Relaxed point defects in Ba2Si5N8 (Pmn21)

Each is one defect in a periodic cell, named by the atoms that it adds and removes. Nearby atoms may have rearranged, and its site needn't be the most stable one. Unless it was free, the lattice is the bulk crystal's, which may come from another functional.

One interstitial Fe atom (Ba16FeN64Si40, charge -2), loosely relaxed in r2SCAN:
121
Lattice="0 6.9675 -9.3863 0 6.9675 9.3863 11.567 6.9675 0" pbc="T T T"
N 5.78 11.002 -8.461
Si 7.221 11.583 -7.613
N 10.056 13.294 -7.517
N 2.998 8.306 -6.192
Ba 0.012 8.03 -5.968
N 4.378 10.83 -5.979
N 7.212 10.832 -5.989
N 10.132 10.9 -5.963
Ba 5.84 7.964 -5.935
Si 8.668 9.91 -5.559
Si 2.954 9.838 -5.541
Si 0.012 4.269 -4.926
Si 5.791 11.163 -4.948
Ba 2.917 6.141 -4.649
Ba 8.673 13.107 -4.647
N 0.012 5.824 -4.384
N 5.836 12.723 -4.378
N 2.923 9.862 -3.758
N 8.679 9.898 -3.779
N 0.011 3.015 -3.707
N 0.011 9.931 -3.735
N 5.793 9.933 -3.706
Si 0.012 6.637 -2.883
Si 5.8 6.605 -2.896
Si 1.452 9.333 -2.921
Si 4.352 9.309 -2.895
Si 7.245 9.32 -2.911
Si 10.125 9.331 -2.922
Si 5.79 13.572 -2.896
Si 10.138 16.3 -2.92
N 4.43 7.635 -2.783
N 7.169 7.643 -2.836
N 1.39 7.652 -2.783
N 7.159 14.602 -2.782
N 10.201 14.619 -2.782
N 0.013 5.565 -1.532
N 5.802 5.58 -1.509
N 5.786 12.547 -1.509
N 0.011 12.568 -1.513
N 1.492 3.116 -1.313
N 1.477 10.101 -1.295
N 4.332 10.082 -1.283
N 7.263 10.081 -1.293
N 10.098 10.084 -1.312
Ba 2.893 12.9 -1.31
N 7.259 17.052 -1.284
N 10.114 17.066 -1.293
Ba 2.891 5.932 -1.202
Ba 8.702 12.899 -1.201
Si 0.012 4.026 -0.878
Si 0.012 11.034 -0.863
Si 5.799 11.014 -0.855
Si 2.898 9.759 -0.26
Si 8.691 16.727 -0.26
Si 2.898 2.782 -0.247
Si 8.693 9.751 -0.245
Ba 0.012 0.857 0.001
Ba 0.012 7.802 -0.014
Ba 5.799 7.817 0.012
Ba 5.791 14.783 0.013
N 2.892 8.198 0.304
N 8.677 8.176 0.303
N 2.913 15.143 0.303
N 8.688 15.167 0.305
N 0.013 3.937 0.874
N 0.012 11.036 0.938
N 5.812 11.003 0.926
N 2.878 3.986 1.002
N 2.904 10.982 0.986
N 8.713 10.954 1.004
N 8.687 17.95 0.986
Si 1.357 4.584 1.849
Si 4.321 4.609 1.779
N 1.549 6.275 1.782
N 4.272 6.296 1.827
N 7.291 6.287 1.849
Si 2.904 7.336 1.78
Si 8.657 7.32 1.785
Si 1.465 11.625 1.781
Si 4.37 11.584 1.774
Si 7.27 11.575 1.781
N 10.046 13.246 1.763
N 4.3 13.255 1.848
N 7.321 13.262 1.84
Si 2.934 14.288 1.784
Si 8.686 14.304 1.781
Si 10.126 18.592 1.781
Si 10.237 11.554 1.85
N 1.536 13.294 1.87
Fe 0.007 6.18 3.132
N 2.905 8.386 3.149
N 8.593 8.305 3.194
Ba 0.01 8.5 3.237
N 8.689 15.353 3.15
N 1.49 3.712 3.409
N 10.099 10.68 3.409
N 4.378 10.833 3.398
N 7.211 10.826 3.408
N 1.458 10.899 3.424
Ba 5.749 7.963 3.452
Si 8.636 9.838 3.846
Si 2.922 9.91 3.827
Si 0.01 4.181 4.315
Si 5.799 11.162 4.439
Ba 2.807 6.097 4.71
Ba 8.776 13.062 4.717
N 0.009 5.714 5.021
N 5.754 12.723 5.009
N 2.91 9.898 5.606
N 8.668 9.861 5.629
N 5.797 9.933 5.681
Si 0.01 6.629 6.474
N 4.419 7.641 6.548
Si 1.464 9.33 6.463
Si 4.345 9.318 6.474
Si 7.239 9.309 6.492
N 1.378 7.662 6.575
N 10.211 14.63 6.577
N 4.328 10.08 8.092
Ba 8.697 12.9 8.077
Si 5.791 11.014 8.53

One interstitial Fe atom (Ba16FeN64Si40, charge -1, atomic moments summing to 1.1 μB), relaxed in r2SCAN:
121
Lattice="0 6.9675 -9.3863 0 6.9675 9.3863 11.567 6.9675 0" pbc="T T T"
N 5.779 11.007 -8.462
Si 7.22 11.585 -7.613
N 10.056 13.298 -7.537
N 2.992 8.307 -6.187
Ba 0.011 8.015 -5.959
N 4.375 10.829 -5.981
N 7.211 10.836 -5.99
N 10.13 10.901 -5.967
Ba 5.827 7.966 -5.924
Si 8.666 9.915 -5.56
Si 2.95 9.844 -5.541
Si 0.011 4.254 -4.931
Si 5.789 11.157 -4.949
Ba 2.915 6.14 -4.652
Ba 8.674 13.108 -4.652
N 0.012 5.806 -4.384
N 5.82 12.713 -4.369
N 2.919 9.86 -3.758
N 8.681 9.889 -3.782
N 0.011 2.988 -3.722
N 0.011 9.905 -3.735
N 5.793 9.927 -3.709
Si 0.011 6.625 -2.891
Si 5.805 6.603 -2.894
Si 1.455 9.32 -2.919
Si 4.351 9.308 -2.897
Si 7.246 9.316 -2.913
Si 10.124 9.318 -2.926
Si 5.785 13.57 -2.894
Si 10.134 16.287 -2.919
N 1.391 7.639 -2.79
N 4.435 7.632 -2.789
N 7.179 7.635 -2.839
N 7.155 14.6 -2.787
N 10.198 14.606 -2.79
N 0.011 5.558 -1.541
N 5.811 5.582 -1.506
N 5.778 12.549 -1.506
N 0.01 12.566 -1.495
N 1.492 3.113 -1.319
N 1.475 10.095 -1.297
N 4.331 10.084 -1.287
N 7.261 10.084 -1.298
N 10.099 10.08 -1.319
Ba 2.899 12.924 -1.252
N 7.26 17.053 -1.287
N 10.115 17.061 -1.296
Ba 2.897 5.933 -1.205
Ba 8.694 12.9 -1.204
Si 0.012 4.022 -0.889
Si 0.012 11.026 -0.86
Si 5.797 11.014 -0.857
Si 2.9 2.793 -0.251
Si 2.898 9.763 -0.264
Si 8.691 9.761 -0.251
Si 8.692 16.73 -0.264
Ba 0.012 0.871 -0.002
Ba 0.012 7.777 -0.043
Ba 5.792 7.821 0.007
Ba 5.8 14.789 0.007
N 2.898 8.203 0.304
N 8.675 8.196 0.315
N 2.914 15.163 0.315
N 8.688 15.171 0.304
N 0.012 3.948 0.865
N 0.012 11.028 0.941
N 5.812 11.008 0.925
N 2.877 4.002 0.995
N 2.904 10.981 0.986
N 8.714 10.97 0.995
N 8.687 17.949 0.987
Si 1.358 4.591 1.836
Si 4.322 4.615 1.779
N 1.545 6.289 1.798
N 4.274 6.304 1.842
N 7.293 6.292 1.837
Si 2.907 7.343 1.778
Si 8.658 7.328 1.787
Si 1.464 11.625 1.78
Si 4.371 11.586 1.773
Si 7.268 11.582 1.78
Si 10.233 11.559 1.836
N 4.298 13.26 1.837
N 7.318 13.271 1.847
N 10.047 13.258 1.792
Si 2.932 14.296 1.787
Si 8.683 14.311 1.778
Si 10.127 18.593 1.78
N 1.535 13.297 1.851
N 2.908 8.391 3.15
N 8.685 15.358 3.15
Fe 0.009 6.158 3.191
N 8.599 8.306 3.2
Ba 0.011 8.51 3.183
N 1.488 3.722 3.404
N 10.1 10.69 3.404
N 4.379 10.837 3.397
N 7.214 10.827 3.405
N 1.46 10.9 3.42
Ba 5.764 7.965 3.463
Si 8.639 9.844 3.845
Si 2.924 9.915 3.826
Si 0.011 4.153 4.334
Si 5.801 11.157 4.437
Ba 2.822 6.133 4.68
Ba 8.766 13.101 4.68
N 5.772 12.713 5.017
N 0.011 5.672 5.076
N 2.909 9.889 5.604
N 8.67 9.86 5.628
N 5.797 9.927 5.677
Si 0.011 6.626 6.495
N 4.411 7.635 6.546
Si 1.466 9.318 6.46
Si 4.345 9.315 6.473
Si 7.239 9.309 6.49
N 1.384 7.645 6.586
N 10.205 14.613 6.585
N 4.33 10.083 8.089
Ba 8.691 12.924 8.136
Si 5.793 11.014 8.529

One interstitial Fe atom (Ba16FeN64Si40, charge +1, atomic moments summing to 2.8 μB), loosely relaxed in r2SCAN:
121
Lattice="0 6.9675 -9.3863 0 6.9675 9.3863 11.567 6.9675 0" pbc="T T T"
N 5.776 11 -8.467
Si 7.215 11.573 -7.612
N 10.051 13.289 -7.561
N 2.938 8.32 -6.21
Ba 0.001 7.983 -5.986
N 4.353 10.812 -5.987
N 7.195 10.809 -5.994
N 10.12 10.898 -5.968
Ba 5.792 7.97 -5.934
Si 8.652 9.906 -5.555
Si 2.919 9.846 -5.545
Si 5.774 11.137 -4.952
Si 0.001 4.268 -4.921
Ba 2.915 6.137 -4.673
Ba 8.654 13.105 -4.673
N 0.001 5.814 -4.387
N 5.785 12.698 -4.381
N 2.896 9.851 -3.766
N 8.664 9.877 -3.785
N 0.001 2.969 -3.747
N 0.001 9.879 -3.708
N 5.773 9.909 -3.714
Si 0.001 6.609 -2.89
Si 5.793 6.585 -2.901
Si 1.456 9.293 -2.903
Si 4.334 9.288 -2.902
Si 7.226 9.299 -2.923
Si 10.11 9.293 -2.948
Si 5.776 13.552 -2.901
Si 10.113 16.261 -2.903
N 1.382 7.617 -2.771
N 4.418 7.61 -2.807
N 7.165 7.618 -2.843
N 7.151 14.578 -2.807
N 10.187 14.585 -2.771
N 0 12.524 -1.562
N 0 5.537 -1.538
N 5.804 5.557 -1.517
N 5.765 12.525 -1.517
N 1.478 3.081 -1.332
N 4.311 10.047 -1.282
N 10.091 10.048 -1.332
N 1.462 10.068 -1.29
N 7.239 10.062 -1.31
N 7.258 17.015 -1.282
N 10.107 17.035 -1.29
Ba 2.909 5.91 -1.242
Ba 2.89 12.898 -1.243
Ba 8.659 12.877 -1.242
Si 0.001 3.993 -0.911
Si 0.001 11.005 -0.874
Si 5.776 10.991 -0.865
Si 2.905 2.754 -0.29
Si 2.88 9.734 -0.254
Si 8.664 9.721 -0.29
Si 8.689 16.702 -0.254
Ba 0.001 7.774 -0.093
Ba 0.001 0.828 -0.036
Ba 5.782 7.792 0.001
Ba 5.787 14.76 0.001
N 2.836 8.168 0.321
N 8.655 8.17 0.296
N 2.914 15.137 0.297
N 8.731 15.135 0.321
N 0.001 3.936 0.868
N 0.001 11.011 0.936
N 5.793 11 0.919
N 2.898 3.968 0.963
N 8.672 10.936 0.963
N 2.892 10.957 0.99
N 8.677 17.925 0.99
Si 1.428 4.491 1.761
Si 4.334 4.597 1.778
Si 2.889 7.322 1.795
Si 8.655 7.32 1.776
Si 10.141 11.459 1.761
Si 1.456 11.62 1.77
Si 4.354 11.573 1.774
Si 7.235 11.565 1.778
N 1.518 13.289 1.826
Si 2.914 14.287 1.776
Si 8.68 14.289 1.795
Si 10.113 18.588 1.77
N 1.535 6.213 1.866
N 4.245 6.284 1.866
N 7.292 6.281 1.857
N 4.278 13.248 1.857
N 10.035 13.18 1.866
N 7.324 13.251 1.866
Fe 0.001 6.126 3.042
Ba 0.001 8.652 3.11
N 8.631 8.32 3.177
N 2.841 8.369 3.163
N 8.729 15.337 3.163
N 1.438 3.751 3.388
N 10.13 10.719 3.388
N 4.374 10.809 3.392
N 7.215 10.811 3.399
N 1.448 10.898 3.418
Ba 5.777 7.97 3.452
Si 8.649 9.846 3.841
Si 2.917 9.905 3.831
Si 0.001 4.092 4.407
Si 5.794 11.137 4.434
Ba 2.9 6.128 4.708
Ba 8.669 13.095 4.708
N 0.001 5.681 4.984
N 5.784 12.698 5.005
N 2.904 9.877 5.601
N 8.673 9.851 5.621
N 5.795 9.909 5.672
Si 0.001 6.608 6.446
Si 1.459 9.293 6.438
N 1.377 7.617 6.534
N 4.404 7.618 6.543
Si 4.343 9.299 6.463
Si 7.234 9.288 6.484
N 10.192 14.585 6.534
N 4.33 10.061 8.076
Ba 8.679 12.899 8.143
Si 5.792 10.991 8.522

One interstitial Fe atom (Ba16FeN64Si40, charge +3, atomic moments summing to 2.8 μB), relaxed in r2SCAN:
121
Lattice="0 6.9675 -9.3863 0 6.9675 9.3863 11.567 6.9675 0" pbc="T T T"
N 5.766 11.013 -8.461
Si 7.211 11.572 -7.604
N 10.042 13.306 -7.572
N 2.941 8.328 -6.209
Ba 0.001 7.949 -5.987
N 4.352 10.812 -5.98
N 7.196 10.799 -5.991
N 10.122 10.917 -5.971
Ba 5.791 7.984 -5.923
Si 2.929 9.841 -5.53
Si 8.663 9.916 -5.545
Si 0.001 4.267 -4.915
Si 5.78 11.139 -4.943
Ba 2.921 6.147 -4.679
Ba 8.648 13.114 -4.679
N 0.001 5.812 -4.393
N 5.788 12.703 -4.381
N 0.001 2.939 -3.781
N 2.896 9.858 -3.757
N 8.665 9.878 -3.782
N 0.001 9.892 -3.679
N 5.77 9.913 -3.707
Si 10.113 9.28 -2.968
Si 0.001 6.599 -2.906
Si 5.789 6.588 -2.898
Si 1.468 9.289 -2.893
Si 4.337 9.29 -2.891
Si 7.224 9.303 -2.92
Si 5.78 13.556 -2.898
Si 10.101 16.256 -2.893
N 1.377 7.616 -2.777
N 4.414 7.612 -2.8
N 7.161 7.623 -2.839
N 7.155 14.579 -2.8
N 10.192 14.583 -2.777
N 0.001 5.523 -1.551
N 0.001 12.497 -1.624
N 5.806 5.558 -1.516
N 5.763 12.526 -1.516
N 1.471 3.062 -1.339
Ba 2.925 5.903 -1.269
N 4.31 10.036 -1.262
N 10.098 10.029 -1.339
N 1.459 10.06 -1.284
N 7.239 10.067 -1.308
Ba 8.644 12.87 -1.268
N 7.259 17.003 -1.262
N 10.11 17.027 -1.284
Ba 2.899 12.899 -1.239
Si 0.001 3.98 -0.927
Si 0.001 11.002 -0.885
Si 5.775 10.994 -0.861
Si 2.906 2.745 -0.308
Si 8.663 9.713 -0.307
Ba 0.001 7.768 -0.197
Si 2.871 9.735 -0.245
Si 8.698 16.703 -0.245
Ba 0.001 0.81 -0.046
Ba 5.779 7.789 -0.003
Ba 5.79 14.757 -0.003
N 2.77 8.163 0.337
N 8.637 8.173 0.298
N 2.932 15.14 0.298
N 8.799 15.13 0.338
N 0.001 3.944 0.879
N 0.001 11.04 0.928
N 5.803 11.014 0.925
N 2.889 3.97 0.955
N 8.68 10.938 0.955
N 2.894 10.961 0.996
N 8.675 17.928 0.996
Si 1.441 4.429 1.758
Si 4.328 4.582 1.787
Si 8.641 7.329 1.777
Si 2.857 7.355 1.816
Si 10.127 11.397 1.758
Si 7.241 11.55 1.787
Si 1.464 11.644 1.766
Si 4.358 11.573 1.782
N 1.527 13.306 1.815
Si 2.928 14.297 1.777
Si 8.712 14.322 1.816
Si 10.104 18.611 1.766
N 4.158 6.266 1.887
N 7.277 6.283 1.873
N 7.41 13.234 1.887
N 4.291 13.25 1.872
N 1.461 6.188 1.952
N 10.109 13.156 1.952
Ba 0.001 8.802 2.843
Fe 0.001 6.146 3.088
N 8.628 8.328 3.177
N 2.784 8.374 3.182
N 8.785 15.341 3.182
N 1.424 3.741 3.393
N 10.144 10.709 3.393
N 4.373 10.799 3.395
N 7.217 10.812 3.406
N 1.447 10.916 3.415
Ba 5.778 7.984 3.463
Si 2.906 9.916 3.841
Si 8.64 9.841 3.856
Si 0.001 4.027 4.42
Si 5.789 11.139 4.443
Ba 2.963 6.135 4.733
Ba 8.606 13.102 4.733
N 0.001 5.707 4.89
N 5.781 12.703 5.005
N 2.904 9.877 5.604
N 8.673 9.858 5.63
N 5.799 9.913 5.679
Si 0.001 6.621 6.436
Si 1.456 9.28 6.418
N 1.383 7.6 6.525
N 4.408 7.623 6.547
Si 4.345 9.303 6.466
Si 7.232 9.29 6.495
N 10.186 14.567 6.525
N 4.33 10.066 8.078
Ba 8.67 12.899 8.147
Si 5.793 10.993 8.525

One interstitial Co atom (Ba16CoN64Si40, charge +3), loosely relaxed in r2SCAN:
121
Lattice="0 6.9675 -9.3863 0 6.9675 9.3863 11.567 6.9675 0" pbc="T T T"
N 5.752 11.025 -8.454
Si 7.201 11.586 -7.602
N 10.033 13.297 -7.567
N 2.945 8.319 -6.201
N 4.346 10.81 -5.974
N 7.186 10.823 -5.985
N 10.124 10.915 -5.966
Ba 11.562 14.925 -5.984
Ba 5.785 7.993 -5.913
Si 2.927 9.831 -5.523
Si 8.648 9.944 -5.538
Si 5.772 11.149 -4.937
Si 11.561 11.272 -4.916
Ba 2.913 6.152 -4.664
Ba 8.645 13.118 -4.666
N 5.773 12.712 -4.374
N 11.563 12.808 -4.363
N 2.892 9.863 -3.752
N 8.653 9.917 -3.77
N 5.765 9.924 -3.699
N 11.561 9.991 -3.72
N 11.56 16.892 -3.684
Si 10.1 9.33 -2.95
Si 5.788 6.599 -2.891
Si 1.455 9.311 -2.891
Si 4.331 9.298 -2.885
Si 7.219 9.318 -2.912
Si 5.767 13.566 -2.891
Si 11.561 13.596 -2.863
Si 10.097 16.279 -2.891
N 4.412 7.62 -2.794
N 7.161 7.635 -2.83
N 7.143 14.587 -2.794
N 1.372 7.641 -2.746
N 10.183 14.608 -2.748
N 11.561 19.475 -1.711
N 5.808 5.568 -1.51
N 5.746 12.536 -1.51
N 11.561 12.53 -1.495
N 1.464 3.078 -1.32
Ba 2.916 5.913 -1.267
N 4.304 10.047 -1.258
N 10.091 10.045 -1.32
N 1.457 10.09 -1.283
N 7.233 10.076 -1.296
Ba 8.641 12.881 -1.263
N 7.251 17.014 -1.257
N 10.098 17.056 -1.283
Ba 2.888 12.913 -1.235
Si 5.769 11.004 -0.853
Si 11.561 10.971 -0.907
Si 11.561 17.997 -0.904
Si 2.897 2.758 -0.292
Si 8.658 9.725 -0.292
Si 2.867 9.748 -0.242
Si 8.687 16.715 -0.242
Ba 11.562 7.768 -0.053
Ba 11.56 14.825 -0.1
Ba 5.777 7.802 0.002
Ba 5.777 14.769 0.002
N 2.78 8.167 0.339
N 8.648 8.181 0.303
N 2.908 15.149 0.304
N 8.775 15.135 0.34
N 11.562 10.922 0.893
N 5.803 11.024 0.932
N 11.561 18.029 0.903
N 2.874 3.983 0.965
N 2.893 10.963 1.003
N 8.681 10.95 0.965
N 8.662 17.931 1.003
Si 1.427 4.422 1.793
Si 4.314 4.586 1.797
Si 8.637 7.326 1.78
Si 2.866 7.393 1.832
Si 10.128 11.389 1.793
Si 1.45 11.629 1.769
Si 4.355 11.585 1.784
Si 7.241 11.553 1.797
N 1.523 13.297 1.82
Si 2.919 14.294 1.781
Si 8.689 14.361 1.833
Si 10.106 18.596 1.769
N 4.135 6.27 1.914
N 7.263 6.295 1.858
N 7.42 13.237 1.916
N 4.292 13.262 1.86
N 1.463 6.195 2.028
N 10.092 13.163 2.029
Co 11.561 13.073 2.987
N 8.61 8.318 3.184
N 2.821 8.395 3.197
N 8.734 15.362 3.198
Ba 11.562 15.595 3.289
N 1.43 3.715 3.4
N 10.125 10.682 3.399
N 4.37 10.823 3.401
N 7.209 10.811 3.412
N 1.431 10.915 3.42
Ba 5.77 7.995 3.47
Si 2.907 9.944 3.848
Si 8.628 9.831 3.863
Si 11.56 11.015 4.384
Si 5.784 11.149 4.45
Ba 2.965 6.122 4.731
Ba 8.59 13.088 4.734
N 11.561 12.71 4.786
N 5.783 12.712 5.013
N 2.901 9.917 5.615
N 8.661 9.864 5.635
N 5.79 9.924 5.687
N 1.371 7.643 6.446
Si 1.455 9.33 6.436
Si 11.561 13.628 6.371
N 10.183 14.61 6.448
Si 4.336 9.318 6.473
Si 7.223 9.297 6.501
N 4.394 7.635 6.555
N 4.322 10.075 8.089
Ba 8.665 12.91 8.149
Si 5.785 11.003 8.533

One interstitial Co atom (Ba16CoN64Si40, charge +1, atomic moments summing to 1.9 μB), relaxed in r2SCAN:
121
Lattice="0 6.9675 -9.3863 0 6.9675 9.3863 11.567 6.9675 0" pbc="T T T"
N 5.773 11.01 -8.465
Si 7.214 11.582 -7.612
N 10.049 13.289 -7.557
N 2.941 8.323 -6.206
Ba 0.001 7.985 -5.983
N 4.354 10.819 -5.986
N 7.195 10.822 -5.992
N 10.127 10.893 -5.971
Ba 5.792 7.978 -5.931
Si 8.652 9.917 -5.556
Si 2.923 9.849 -5.542
Si 5.774 11.148 -4.951
Si 0.001 4.275 -4.926
Ba 2.913 6.143 -4.672
Ba 8.655 13.11 -4.671
N 0.001 5.82 -4.381
N 5.781 12.709 -4.379
N 2.899 9.86 -3.763
N 8.665 9.895 -3.782
N 0 3.001 -3.725
N 0.001 9.9 -3.702
N 5.775 9.921 -3.711
Si 0 6.621 -2.883
Si 5.794 6.597 -2.899
Si 1.457 9.305 -2.902
Si 4.337 9.299 -2.9
Si 7.228 9.311 -2.919
Si 10.109 9.315 -2.941
Si 5.774 13.564 -2.9
Si 10.111 16.273 -2.902
N 1.381 7.63 -2.771
N 4.419 7.621 -2.806
N 7.167 7.63 -2.84
N 7.149 14.589 -2.806
N 10.187 14.598 -2.771
N 0 12.531 -1.592
N 0 5.554 -1.525
N 5.805 5.57 -1.516
N 5.762 12.537 -1.516
N 1.476 3.09 -1.322
N 1.465 10.082 -1.291
N 4.313 10.06 -1.28
N 7.241 10.073 -1.304
N 10.093 10.057 -1.322
N 7.255 17.028 -1.281
N 10.104 17.049 -1.291
Ba 2.909 5.924 -1.242
Ba 2.89 12.91 -1.245
Ba 8.659 12.891 -1.242
Si 0.001 4.009 -0.899
Si 0.001 11.018 -0.882
Si 5.778 11.003 -0.862
Si 2.903 2.766 -0.281
Si 2.882 9.744 -0.254
Si 8.666 9.734 -0.281
Si 8.686 16.712 -0.254
Ba 0.001 7.808 -0.061
Ba 0.001 0.828 -0.037
Ba 5.781 7.801 0.001
Ba 5.787 14.769 0
N 2.839 8.177 0.318
N 8.66 8.18 0.301
N 2.908 15.148 0.301
N 8.727 15.144 0.318
N 0.001 3.957 0.882
N 0.001 11.024 0.924
N 5.795 11.01 0.921
N 2.891 3.983 0.969
N 2.894 10.966 0.991
N 8.677 10.95 0.969
N 8.674 17.934 0.99
Si 1.426 4.51 1.781
Si 4.331 4.608 1.78
Si 2.887 7.34 1.797
Si 8.656 7.324 1.778
Si 10.142 11.477 1.781
Si 1.452 11.617 1.77
Si 4.355 11.582 1.775
Si 7.238 11.575 1.78
N 1.52 13.289 1.829
Si 2.913 14.291 1.778
Si 8.682 14.308 1.797
Si 10.116 18.585 1.77
N 1.528 6.232 1.89
N 4.237 6.293 1.867
N 7.288 6.29 1.854
N 10.04 13.2 1.889
N 4.28 13.258 1.853
N 7.332 13.26 1.868
Co 0 6.095 3.024
N 8.628 8.323 3.18
N 2.854 8.38 3.166
N 8.715 15.347 3.166
Ba 0.001 8.554 3.27
N 1.442 3.75 3.395
N 10.125 10.717 3.396
N 4.373 10.823 3.395
N 7.214 10.818 3.4
N 1.441 10.893 3.416
Ba 5.776 7.979 3.455
Si 8.646 9.849 3.844
Si 2.916 9.917 3.83
Si 0.001 4.095 4.399
Si 5.794 11.148 4.436
Ba 2.905 6.133 4.699
Ba 8.663 13.1 4.698
N 0.001 5.705 4.939
N 5.787 12.709 5.008
N 2.903 9.895 5.604
N 8.669 9.861 5.623
N 5.793 9.921 5.675
Si 0.001 6.622 6.426
Si 1.459 9.315 6.446
N 1.374 7.635 6.506
N 4.401 7.63 6.545
Si 4.34 9.311 6.467
Si 7.231 9.299 6.487
N 10.194 14.602 6.505
N 4.327 10.073 8.082
Ba 8.679 12.91 8.142
Si 5.79 11.003 8.524

One interstitial Co atom (Ba16CoN64Si40, charge -1), relaxed in r2SCAN:
121
Lattice="0 6.9675 -9.3863 0 6.9675 9.3863 11.567 6.9675 0" pbc="T T T"
N 5.784 11.007 -8.462
Si 7.224 11.586 -7.612
N 10.059 13.297 -7.532
N 2.981 8.317 -6.197
Ba 0.013 8.019 -5.964
N 4.373 10.83 -5.982
N 7.211 10.832 -5.99
N 10.134 10.9 -5.965
Ba 5.835 7.962 -5.921
Si 8.668 9.915 -5.558
Si 2.944 9.848 -5.543
Si 0.012 4.269 -4.927
Si 5.789 11.158 -4.949
Ba 2.919 6.147 -4.66
Ba 8.672 13.114 -4.658
N 0.012 5.82 -4.378
N 5.827 12.715 -4.374
N 2.916 9.862 -3.761
N 8.68 9.9 -3.779
N 0.011 3.018 -3.704
N 0.011 9.913 -3.727
N 5.791 9.929 -3.709
Si 0.012 6.633 -2.879
Si 5.805 6.603 -2.898
Si 1.457 9.323 -2.913
Si 4.35 9.308 -2.898
Si 7.244 9.316 -2.915
Si 10.124 9.332 -2.921
Si 5.785 13.571 -2.898
Si 10.133 16.291 -2.913
N 1.393 7.643 -2.78
N 4.433 7.632 -2.79
N 7.177 7.637 -2.843
N 7.157 14.599 -2.79
N 10.198 14.611 -2.779
N 0.012 5.566 -1.525
N 5.812 5.579 -1.51
N 5.778 12.546 -1.511
N 0.011 12.564 -1.516
N 1.489 3.114 -1.308
N 1.475 10.098 -1.294
N 4.328 10.079 -1.285
N 7.259 10.081 -1.298
N 10.1 10.083 -1.308
Ba 2.896 12.911 -1.283
N 7.262 17.048 -1.285
N 10.114 17.065 -1.294
Ba 2.9 5.938 -1.202
Ba 8.69 12.905 -1.202
Si 0.011 4.029 -0.875
Si 0.011 11.029 -0.863
Si 5.794 11.013 -0.859
Si 2.905 2.783 -0.256
Si 2.896 9.761 -0.259
Si 8.685 9.75 -0.256
Si 8.693 16.729 -0.259
Ba 0.012 0.857 -0.01
Ba 0.011 7.79 -0.009
Ba 5.794 7.815 0.005
Ba 5.796 14.781 0.004
N 2.886 8.202 0.314
N 8.676 8.184 0.305
N 2.916 15.151 0.305
N 8.702 15.17 0.315
N 0.011 3.962 0.889
N 0.012 11.031 0.938
N 5.807 11.008 0.923
N 2.889 3.988 0.994
N 2.903 10.984 0.987
N 8.701 10.956 0.994
N 8.688 17.951 0.987
Si 1.395 4.574 1.823
Si 4.332 4.614 1.779
N 1.55 6.267 1.803
N 4.274 6.302 1.832
N 7.294 6.293 1.849
Si 2.903 7.337 1.785
Si 8.661 7.325 1.783
Si 10.195 11.543 1.823
Si 1.463 11.625 1.78
Si 4.367 11.586 1.775
Si 7.258 11.582 1.78
N 10.041 13.235 1.799
N 4.297 13.26 1.85
N 7.317 13.269 1.834
Si 2.931 14.293 1.783
Si 8.688 14.304 1.786
Si 10.128 18.593 1.78
N 1.533 13.297 1.854
Co 0.011 6.167 3.138
N 8.609 8.316 3.189
N 2.895 8.385 3.156
N 8.696 15.353 3.156
Ba 0.011 8.489 3.286
N 1.473 3.733 3.402
N 10.116 10.7 3.401
N 4.38 10.831 3.396
N 7.217 10.83 3.405
N 1.456 10.9 3.422
Ba 5.755 7.962 3.464
Si 8.646 9.848 3.842
Si 2.922 9.914 3.828
Si 0.011 4.157 4.356
Si 5.801 11.158 4.437
Ba 2.797 6.106 4.686
Ba 8.792 13.072 4.687
N 0.01 5.693 5.035
N 5.763 12.715 5.012
N 2.909 9.899 5.608
N 8.673 9.862 5.625
N 5.799 9.929 5.677
Si 0.011 6.624 6.472
N 4.413 7.637 6.543
Si 1.465 9.331 6.465
Si 4.346 9.316 6.471
Si 7.24 9.308 6.488
N 1.378 7.658 6.561
N 10.212 14.626 6.563
N 4.331 10.081 8.088
Ba 8.694 12.911 8.103
Si 5.796 11.013 8.528
